Relaxed structures from a DFT study of Fe on Ga's site at the threading screw (c-type) dislocation in GaN (P63mc)

They can include metastable forms and reference structures, such as a clean host or a free molecule. Learned potentials proposed many of the starting structures, and made any amorphous part.

The defect in the dipole's cell (FeGa335N336, net moment 5 μB), relaxed in r2SCAN:
672
Lattice="17.5781 -19.2567 2.5678 20.6375 19.2567 -2.5087 0 0 10.3674" pbc="T T T"
N 15.379 13.3 -1.397
N 16.966 10.534 -1.341
N 23.313 10.561 -1.303
N 24.895 13.327 -1.293
N 20.139 10.552 -1.244
N 18.545 13.313 -1.193
N 21.72 13.323 -1.163
N 20.112 16.084 -0.952
N 23.29 16.093 -0.993
Ga 13.75 8.698 -0.919
Ga 26.524 8.725 -0.885
Ga 15.346 11.452 -0.804
Ga 15.344 5.949 -0.659
Ga 24.925 5.985 -0.671
Ga 16.941 8.702 -0.685
Ga 23.33 8.726 -0.665
Ga 24.925 11.475 -0.732
Ga 20.135 8.717 -0.598
Ga 18.535 11.459 -0.621
Ga 21.731 11.47 -0.598
Ga 16.932 14.209 -0.579
Ga 18.541 5.963 -0.508
Ga 21.734 5.977 -0.509
Ga 20.125 14.213 -0.464
Ga 23.32 14.221 -0.511
N 4.246 3.24 -0.253
Ga 16.954 3.212 -0.326
Ga 20.145 3.224 -0.275
Ga 23.33 3.243 -0.339
Ga 18.512 16.957 -0.247
Ga 21.701 16.965 -0.229
Ga 12.197 0.461 0.019
Ga 15.384 0.466 -0.008
Ga 18.568 0.47 0.006
Ga 21.739 0.483 0.018
Ga 24.882 0.516 -0.002
N 32.804 3.223 0.007
N 7.493 3.229 0.057
N 9.262 0.387 0.233
Ga 2.63 2.288 0.228
Ga 23.384 -2.263 0.386
Ga 5.826 2.286 0.351
Ga 34.448 2.262 0.378
N 28.25 -3.17 0.484
Ga 13.825 -2.284 0.481
N 9.051 5.949 0.5
N 31.224 5.968 0.481
Ga 26.564 -2.237 0.618
Fe 31.235 2.215 0.65
N 29.592 3.209 0.693
N 10.619 8.703 0.693
N 29.655 8.731 0.739
Ga 24.981 -5.017 0.784
N 8.946 -3.146 0.775
N 10.738 3.213 0.806
Ga 32.867 5.018 0.849
N 7.429 -5.926 0.919
Ga 12.243 -5.023 0.907
Ga 10.633 -2.244 0.937
Ga 9.049 2.384 0.87
Ga 7.392 5.031 0.87
N 28.06 5.969 0.937
N 12.221 5.943 0.97
N 13.792 8.696 1.036
Ga 10.65 -7.771 1.142
Ga 26.568 -7.784 1.079
N 31.376 -3.166 1.137
Ga 8.985 7.778 1.148
N 26.485 8.732 1.071
N 15.391 11.44 1.149
Ga 28.151 -5 1.185
N 24.899 11.496 1.223
N 5.811 -3.165 1.314
N 26.494 3.176 1.35
Ga 29.706 5.034 1.326
N 15.372 5.919 1.298
N 24.903 5.955 1.284
N 16.964 8.686 1.269
N 23.314 8.721 1.289
N 18.553 11.464 1.332
Ga 29.739 -7.791 1.442
Ga 9.062 -4.985 1.362
N 13.8 3.136 1.437
Ga 10.582 5.023 1.389
N 18.552 5.932 1.447
N 21.73 5.947 1.445
N 20.138 8.706 1.356
N 21.725 11.48 1.355
N 16.976 14.226 1.375
N 23.308 14.252 1.443
Ga 7.477 -7.771 1.499
N 34.515 -3.169 1.511
Ga 29.735 -2.202 1.53
Ga 12.163 7.785 1.534
Ga 28.113 7.805 1.549
N 20.137 14.237 1.49
N 16.972 3.165 1.631
N 23.333 3.183 1.619
Ga 13.756 10.535 1.643
Ga 31.326 -5.035 1.676
N 7.16 -0.372 1.661
N 28.244 0.362 1.721
N 20.154 3.179 1.681
Ga 26.522 10.566 1.717
N 18.547 16.995 1.706
N 21.712 17.002 1.726
Ga 5.875 -5.032 1.783
N 1.018 -0.409 1.85
N 4.161 -0.391 1.803
Ga 26.529 5.057 1.825
Ga 15.346 7.781 1.837
Ga 15.369 13.255 1.834
Ga 7.395 -2.253 1.887
N 32.868 -0.371 1.857
N 36.06 -0.409 1.914
N 15.413 0.394 1.948
Ga 28.114 2.292 1.867
Ga 13.751 5.026 1.867
Ga 24.93 7.811 1.851
Ga 16.95 10.526 1.889
Ga 23.333 10.56 1.926
Ga 24.928 13.318 1.935
N 12.25 0.289 1.975
N 18.589 0.418 1.962
N 21.775 0.425 1.975
N 24.976 0.416 1.962
Ga 18.544 7.79 1.996
Ga 21.738 7.805 2.002
Ga 20.139 10.546 1.986
Ga 18.541 13.287 2.036
Ga 32.898 -2.292 2.141
N 29.532 -0.279 2.053
Ga 12.229 2.218 2.053
Ga 16.949 5.041 2.097
Ga 23.337 5.06 2.088
Ga 21.732 13.302 2.066
N 18.607 -16.024 2.248
Ga 4.246 -2.28 2.185
N 2.616 2.351 2.185
Ga 20.145 5.051 2.164
Ga 23.32 16.057 2.234
N 15.393 -16.032 2.303
N 17.017 -2.337 2.279
N 20.209 -2.326 2.263
N 23.414 -2.322 2.345
Ga 8.803 0.343 2.307
Ga 15.38 2.287 2.317
Ga 24.938 2.315 2.291
N 34.431 2.345 2.339
N 5.803 2.379 2.3
Ga 20.125 16.042 2.276
N 13.836 -2.362 2.433
Ga 18.564 2.299 2.398
Ga 21.751 2.309 2.399
N 16.998 -13.291 2.5
N 20.21 -13.285 2.508
N 18.614 -5.071 2.485
N 21.812 -5.063 2.534
N 18.607 -10.55 2.604
N 17.01 -7.813 2.629
N 20.212 -7.807 2.616
N 15.418 -5.081 2.584
N 26.647 -2.339 2.597
Ga 2.597 0.461 2.586
Ga 5.714 0.473 2.582
N 13.787 -13.288 2.654
N 23.424 -13.29 2.689
N 15.402 -10.553 2.683
N 21.815 -10.546 2.682
N 25.011 -5.05 2.74
Ga 17.005 -0.454 2.7
Ga 20.183 -0.445 2.705
Ga 23.371 -0.432 2.734
Ga 34.474 0.442 2.679
Ga 37.65 0.452 2.662
Ga 31.35 0.556 2.652
N 31.191 2.454 2.654
Ga 17.011 -16.976 2.798
N 13.812 -7.816 2.795
N 23.414 -7.801 2.754
Ga 13.845 -0.46 2.752
Ga 26.575 -0.428 2.758
N 8.963 2.269 2.826
N 7.421 5.059 2.824
N 32.843 5.082 2.806
N 25.016 -10.551 2.915
N 12.198 -10.538 2.911
N 12.231 -5.091 2.86
N 10.678 -2.422 2.897
N 26.602 -7.799 3.035
Ga 18.616 -3.202 2.978
Ga 21.804 -3.19 3.016
Ga 4.2 3.212 2.973
Ga 15.413 -14.23 3.122
Ga 18.604 -14.223 3.057
Ga 21.791 -14.221 3.144
N 10.608 -7.771 3.099
N 28.203 -5.062 3.143
Ga 15.444 -3.211 3.066
Ga 10.716 -0.535 3.105
N 9.031 7.766 3.106
Ga 17.014 -11.473 3.235
Ga 20.201 -11.467 3.238
Ga 17.027 -5.962 3.203
Ga 20.209 -5.952 3.182
Ga 25.002 -3.167 3.19
Ga 32.864 3.205 3.222
Ga 15.43 -8.721 3.341
Ga 18.613 -8.714 3.255
Ga 21.797 -8.707 3.321
Ga 23.392 -5.942 3.31
N 9.009 -4.992 3.323
Ga 7.376 3.179 3.269
N 29.628 5.039 3.284
Ga 13.826 -11.47 3.387
Ga 23.384 -11.468 3.4
N 29.786 -7.8 3.399
Ga 13.853 -5.975 3.383
Ga 12.301 -3.241 3.363
N 10.627 4.97 3.351
Ga 24.975 -8.712 3.536
N 7.433 -7.754 3.456
N 29.931 -2.478 3.475
N 12.204 7.751 3.492
N 28.067 7.797 3.507
Ga 12.238 -8.705 3.57
Ga 26.558 -5.951 3.605
N 31.416 -5.088 3.625
N 13.791 10.527 3.599
Ga 10.65 -11.466 3.684
Ga 10.654 -5.934 3.726
N 5.844 -4.981 3.741
Ga 28.194 -3.233 3.707
Ga 8.979 5.924 3.724
Ga 31.288 5.948 3.706
N 26.487 10.564 3.673
N 7.428 -2.172 3.846
N 27.956 2.254 3.814
N 13.796 4.985 3.824
N 26.463 5.042 3.781
N 15.377 7.763 3.793
N 24.896 7.803 3.806
N 16.967 10.533 3.842
N 15.38 13.299 3.787
Ga 9.063 -8.694 3.903
Ga 28.15 -8.715 3.867
Ga 29.627 3.218 3.898
N 18.554 7.778 3.949
Ga 10.572 8.698 3.921
N 20.139 10.551 3.939
N 23.313 10.562 3.881
N 24.895 13.328 3.891
Ga 29.749 -5.97 4.029
Ga 9.078 -3.165 3.979
N 12.242 2.176 3.998
Ga 10.565 3.137 3.998
N 23.306 5.039 4.041
N 21.726 7.794 3.955
Ga 29.702 8.721 3.966
N 18.546 13.312 3.99
N 21.721 13.323 4.021
Ga 7.477 -5.93 4.146
N 32.986 -2.265 4.089
N 4.253 -2.233 4.141
Ga 29.73 -0.696 4.121
N 16.967 5.011 4.051
N 20.14 5.027 4.117
N 24.874 2.284 4.243
Ga 12.154 5.931 4.197
Ga 28.105 5.975 4.17
N 20.114 16.083 4.232
N 23.29 16.093 4.19
N 15.383 2.246 4.271
Ga 13.75 8.697 4.264
Ga 26.521 8.729 4.3
Ga 31.392 -3.306 4.388
N 18.559 2.265 4.352
N 21.728 2.275 4.353
Ga 15.346 11.451 4.38
Ga 5.894 -3.176 4.538
N 2.642 0.501 4.539
N 5.847 0.535 4.514
Ga 15.344 5.949 4.524
Ga 24.921 5.987 4.513
Ga 16.941 8.702 4.499
Ga 23.329 8.727 4.518
Ga 24.925 11.476 4.452
N 31.314 0.427 4.613
N 34.495 0.484 4.632
N 37.67 0.491 4.616
Ga 26.504 3.255 4.582
Ga 20.135 8.717 4.586
Ga 18.536 11.459 4.562
Ga 21.73 11.47 4.585
Ga 16.933 14.207 4.605
Ga 34.522 -3.229 4.736
N 13.776 -0.509 4.708
N 16.977 -0.491 4.655
N 20.159 -0.483 4.659
N 23.315 -0.478 4.687
N 26.401 -0.48 4.717
Ga 13.743 3.199 4.66
Ga 18.541 5.963 4.675
Ga 21.732 5.978 4.675
Ga 20.126 14.212 4.72
Ga 23.32 14.222 4.672
N 17 -16.917 4.755
Ga 23.323 3.244 4.847
N 18.601 -3.227 4.934
Ga 7.504 -0.404 4.9
Ga 28.008 0.51 4.933
N 4.247 3.24 4.93
Ga 16.953 3.212 4.858
Ga 20.143 3.225 4.909
Ga 18.514 16.955 4.937
N 18.602 -14.175 5.011
N 15.393 -3.232 5.023
N 21.807 -3.222 4.972
Ga 4.255 -0.449 5.037
Ga 21.701 16.964 4.955
N 15.401 -14.181 5.078
N 21.8 -14.167 5.098
N 20.213 -5.964 5.136
Ga 1.054 -0.461 5.078
Ga 32.891 -0.502 5.061
Ga 36.083 -0.475 5.14
N 10.463 -0.406 5.086
N 17.005 -11.443 5.189
N 20.208 -11.439 5.191
N 18.61 -8.704 5.209
N 17.006 -5.968 5.157
N 25.018 -3.217 5.151
Ga 12.197 0.461 5.203
Ga 15.384 0.466 5.176
Ga 18.567 0.47 5.19
Ga 21.738 0.483 5.202
Ga 24.879 0.514 5.183
N 7.494 3.229 5.24
N 32.811 3.211 5.183
N 13.803 -11.443 5.342
N 15.404 -8.706 5.295
N 21.816 -8.704 5.276
N 13.796 -5.963 5.34
N 23.421 -5.963 5.267
N 12.167 -3.206 5.327
N 23.411 -11.449 5.354
N 9.262 0.387 5.417
Ga 2.63 2.288 5.412
Ga 15.41 -16.061 5.527
Ga 18.597 -16.051 5.475
N 12.198 -8.702 5.527
N 25.016 -8.718 5.493
Ga 17.008 -2.284 5.507
Ga 20.195 -2.279 5.49
Ga 5.826 2.286 5.534
N 10.606 -11.462 5.642
N 26.62 -5.958 5.564
Ga 23.383 -2.264 5.569
Ga 34.459 2.259 5.561
Ga 17.009 -13.304 5.729
Ga 20.192 -13.297 5.737
N 10.59 -5.935 5.686
Ga 18.611 -5.035 5.714
N 28.247 -3.175 5.665
Ga 13.825 -2.284 5.665
N 9.051 5.949 5.684
N 31.228 5.962 5.665
Ga 18.606 -10.545 5.834
N 28.198 -8.728 5.824
Ga 20.204 -7.788 5.846
Ga 15.426 -5.039 5.814
Ga 21.799 -5.029 5.763
Ga 26.562 -2.24 5.803
Ga 31.259 2.237 5.825
N 29.584 3.205 5.843
Ga 13.83 -13.302 5.879
Ga 23.376 -13.303 5.915
Ga 15.423 -10.548 5.913
Ga 21.793 -10.543 5.911
N 9.019 -8.699 5.859
Ga 17.018 -7.792 5.86
N 10.619 8.702 5.877
N 29.656 8.729 5.923
Ga 13.832 -7.791 6.025
Ga 23.391 -7.786 5.983
N 29.792 -5.955 5.986
Ga 24.98 -5.018 5.967
N 8.946 -3.146 5.958
N 10.738 3.213 5.99
Ga 32.871 5.015 6.035
Ga 24.978 -10.554 6.142
Ga 12.238 -10.545 6.138
N 7.429 -5.925 6.103
Ga 12.243 -5.023 6.091
Ga 10.633 -2.244 6.12
Ga 9.049 2.384 6.054
Ga 7.392 5.031 6.054
N 28.07 5.96 6.125
N 12.221 5.943 6.154
N 13.792 8.695 6.22
Ga 10.65 -7.77 6.325
Ga 26.567 -7.785 6.262
N 31.379 -3.169 6.32
Ga 8.985 7.777 6.331
N 26.487 8.729 6.255
N 15.391 11.438 6.333
Ga 28.15 -5.004 6.368
N 24.9 11.495 6.407
Ga 9.062 -4.984 6.546
N 5.812 -3.164 6.497
N 26.501 3.171 6.539
Ga 29.716 5.014 6.511
N 15.372 5.919 6.481
N 24.906 5.953 6.468
N 16.965 8.685 6.453
N 20.139 8.705 6.54
N 23.315 8.72 6.473
N 18.554 11.462 6.516
N 21.726 11.479 6.539
Ga 29.739 -7.791 6.626
N 13.8 3.136 6.621
Ga 10.582 5.023 6.572
N 18.552 5.932 6.63
N 21.731 5.947 6.629
N 16.977 14.221 6.559
N 23.308 14.252 6.627
Ga 7.477 -7.77 6.683
N 34.519 -3.173 6.693
Ga 29.729 -2.212 6.708
Ga 12.163 7.785 6.718
Ga 28.117 7.8 6.734
N 20.137 14.236 6.674
N 7.16 -0.372 6.845
N 16.972 3.165 6.815
N 23.334 3.183 6.804
Ga 13.756 10.534 6.827
Ga 31.327 -5.037 6.861
N 28.243 0.364 6.908
N 20.154 3.178 6.865
Ga 26.523 10.564 6.901
N 18.545 16.994 6.891
N 21.711 17.002 6.91
Ga 5.875 -5.031 6.967
N 1.02 -0.41 7.034
N 4.161 -0.391 6.987
N 32.876 -0.381 7.03
Ga 28.138 2.3 7.046
Ga 26.532 5.054 7.008
Ga 15.346 7.781 7.021
Ga 24.931 7.809 7.035
Ga 15.37 13.253 7.018
Ga 7.395 -2.253 7.071
N 36.063 -0.412 7.099
N 15.413 0.394 7.132
N 18.589 0.418 7.146
N 24.977 0.414 7.146
Ga 13.751 5.026 7.05
Ga 16.951 10.525 7.073
Ga 23.334 10.559 7.11
Ga 24.928 13.318 7.119
N 29.532 -0.289 7.226
N 12.25 0.289 7.159
N 21.775 0.425 7.159
Ga 12.229 2.218 7.237
Ga 18.545 7.789 7.18
Ga 21.739 7.804 7.186
Ga 20.14 10.546 7.17
Ga 18.542 13.285 7.22
Ga 21.733 13.302 7.25
Ga 32.902 -2.298 7.322
Ga 16.95 5.041 7.281
Ga 20.146 5.051 7.348
Ga 23.339 5.059 7.272
N 18.608 -16.023 7.431
Ga 4.247 -2.28 7.369
N 20.209 -2.326 7.447
N 2.618 2.351 7.368
Ga 23.32 16.057 7.417
N 15.395 -16.03 7.484
N 17.016 -2.337 7.462
N 23.413 -2.322 7.529
Ga 8.804 0.343 7.491
Ga 15.38 2.287 7.501
Ga 24.942 2.314 7.474
N 34.446 2.34 7.521
N 5.803 2.38 7.484
Ga 20.125 16.042 7.459
N 13.836 -2.362 7.617
Ga 18.564 2.299 7.582
Ga 21.752 2.309 7.583
N 16.999 -13.291 7.684
N 20.21 -13.285 7.692
N 18.613 -5.071 7.668
N 21.812 -5.063 7.718
N 13.788 -13.293 7.837
N 18.607 -10.55 7.788
N 17.01 -7.814 7.813
N 20.212 -7.807 7.799
N 15.418 -5.081 7.767
N 26.646 -2.341 7.781
Ga 2.598 0.461 7.77
Ga 5.715 0.474 7.765
Ga 37.651 0.451 7.846
N 31.25 2.405 7.816
N 23.424 -13.29 7.873
N 15.401 -10.554 7.867
N 21.814 -10.547 7.866
N 23.413 -7.801 7.938
N 25.01 -5.051 7.923
Ga 13.845 -0.46 7.936
Ga 17.005 -0.454 7.884
Ga 20.183 -0.445 7.888
Ga 23.372 -0.432 7.918
Ga 26.578 -0.429 7.942
Ga 34.476 0.438 7.862
Ga 31.364 0.521 7.861
Ga 17.013 -16.975 7.981
N 13.811 -7.817 7.978
N 12.231 -5.092 8.043
N 8.963 2.269 8.01
N 7.421 5.06 8.008
N 32.848 5.076 7.99
N 25.015 -10.552 8.098
N 12.198 -10.539 8.095
N 10.678 -2.422 8.081
Ga 18.605 -14.222 8.24
N 26.601 -7.801 8.218
Ga 18.616 -3.202 8.162
Ga 21.803 -3.19 8.2
Ga 4.2 3.212 8.157
Ga 15.415 -14.23 8.307
Ga 21.792 -14.221 8.328
N 10.609 -7.772 8.283
N 28.198 -5.07 8.327
Ga 15.443 -3.211 8.25
Ga 10.716 -0.536 8.289
N 9.031 7.766 8.289
Ga 17.015 -11.473 8.419
Ga 20.201 -11.467 8.421
Ga 18.613 -8.714 8.439
Ga 17.027 -5.962 8.387
Ga 20.209 -5.952 8.365
Ga 25.001 -3.168 8.374
Ga 32.882 3.195 8.411
Ga 15.43 -8.722 8.525
Ga 21.797 -8.708 8.505
Ga 23.391 -5.943 8.494
N 9.009 -4.992 8.507
Ga 12.301 -3.241 8.547
Ga 7.376 3.179 8.453
N 10.627 4.97 8.534
N 29.643 5.014 8.475
Ga 13.826 -11.473 8.571
Ga 23.383 -11.469 8.584
N 7.433 -7.756 8.64
N 29.785 -7.802 8.583
Ga 13.853 -5.975 8.567
N 29.923 -2.505 8.645
Ga 24.974 -8.713 8.72
N 12.204 7.752 8.676
N 28.072 7.789 8.691
Ga 12.238 -8.706 8.754
Ga 26.556 -5.955 8.789
N 31.416 -5.093 8.81
N 13.791 10.528 8.783
Ga 10.651 -11.47 8.867
Ga 10.655 -5.935 8.91
N 5.844 -4.981 8.925
Ga 28.188 -3.242 8.89
Ga 8.979 5.925 8.908
Ga 31.292 5.944 8.889
N 26.489 10.562 8.856
N 7.428 -2.172 9.03
N 27.995 2.263 9.009
N 13.796 4.985 9.008
N 26.466 5.039 8.962
N 15.377 7.763 8.977
N 24.898 7.801 8.989
Ga 9.063 -8.696 9.086
Ga 28.15 -8.716 9.05
Ga 29.694 3.183 9.079
N 18.554 7.779 9.133
N 21.726 7.794 9.139
Ga 10.572 8.698 9.104
Ga 29.703 8.718 9.15
Ga 29.748 -5.972 9.213
Ga 9.078 -3.166 9.163
N 12.242 2.176 9.181
Ga 10.565 3.137 9.182
N 16.968 5.011 9.235
N 23.308 5.039 9.225
Ga 7.477 -5.931 9.33
N 32.989 -2.278 9.269
N 4.253 -2.233 9.325
Ga 29.724 -0.726 9.291
N 20.141 5.027 9.301
Ga 28.114 5.963 9.348
N 24.884 2.284 9.425
Ga 12.154 5.931 9.381
N 15.384 2.246 9.455
N 18.56 2.265 9.536
N 21.732 2.276 9.537
Ga 31.39 -3.309 9.57
Ga 5.894 -3.176 9.722
N 2.641 0.501 9.722
N 5.846 0.535 9.698
N 16.978 -0.491 9.839
N 20.16 -0.482 9.842
N 31.291 0.364 9.797
N 34.484 0.481 9.817
N 37.667 0.49 9.8
Ga 13.743 3.199 9.843
Ga 26.52 3.253 9.76
N 17.004 -16.918 9.938
Ga 34.522 -3.234 9.92
N 13.777 -0.509 9.892
N 23.317 -0.477 9.871
N 26.403 -0.477 9.902
N 18.601 -3.227 10.117
Ga 7.504 -0.404 10.084
Ga 28.02 0.502 10.111
N 18.603 -14.175 10.195
N 15.393 -3.232 10.207
N 21.807 -3.222 10.156
Ga 32.882 -0.513 10.247
Ga 4.254 -0.449 10.22
N 15.403 -14.182 10.262
N 21.8 -14.167 10.282
N 17.006 -5.967 10.341
N 20.214 -5.964 10.32
N 25.019 -3.216 10.335
Ga 1.052 -0.461 10.262
Ga 36.077 -0.474 10.323
N 10.463 -0.406 10.27
N 17.005 -11.443 10.373
N 20.208 -11.438 10.375
N 18.61 -8.704 10.392
N 13.804 -11.444 10.526
N 23.411 -11.449 10.538
N 15.404 -8.706 10.479
N 21.816 -8.704 10.46
N 13.796 -5.964 10.523
N 23.421 -5.963 10.451
N 12.167 -3.206 10.511
Ga 15.416 -16.063 10.712
Ga 18.6 -16.051 10.659
N 12.199 -8.703 10.711
N 25.017 -8.717 10.677
N 26.621 -5.957 10.748
Ga 17.008 -2.284 10.691
Ga 20.196 -2.279 10.674
N 10.607 -11.466 10.825
Ga 17.01 -13.304 10.913
Ga 20.193 -13.296 10.921
N 10.59 -5.935 10.869
Ga 18.611 -5.035 10.898
Ga 21.799 -5.029 10.947
Ga 18.607 -10.545 11.018
N 9.02 -8.701 11.043
N 28.198 -8.728 11.008
Ga 17.018 -7.792 11.043
Ga 20.205 -7.788 11.029
Ga 15.426 -5.039 10.998
Ga 13.831 -13.303 11.064
Ga 23.376 -13.302 11.099
Ga 15.423 -10.548 11.096
Ga 21.793 -10.543 11.095
Ga 13.832 -7.792 11.209
Ga 23.391 -7.786 11.167
N 29.792 -5.955 11.17
Ga 24.979 -10.554 11.326
Ga 12.238 -10.546 11.321
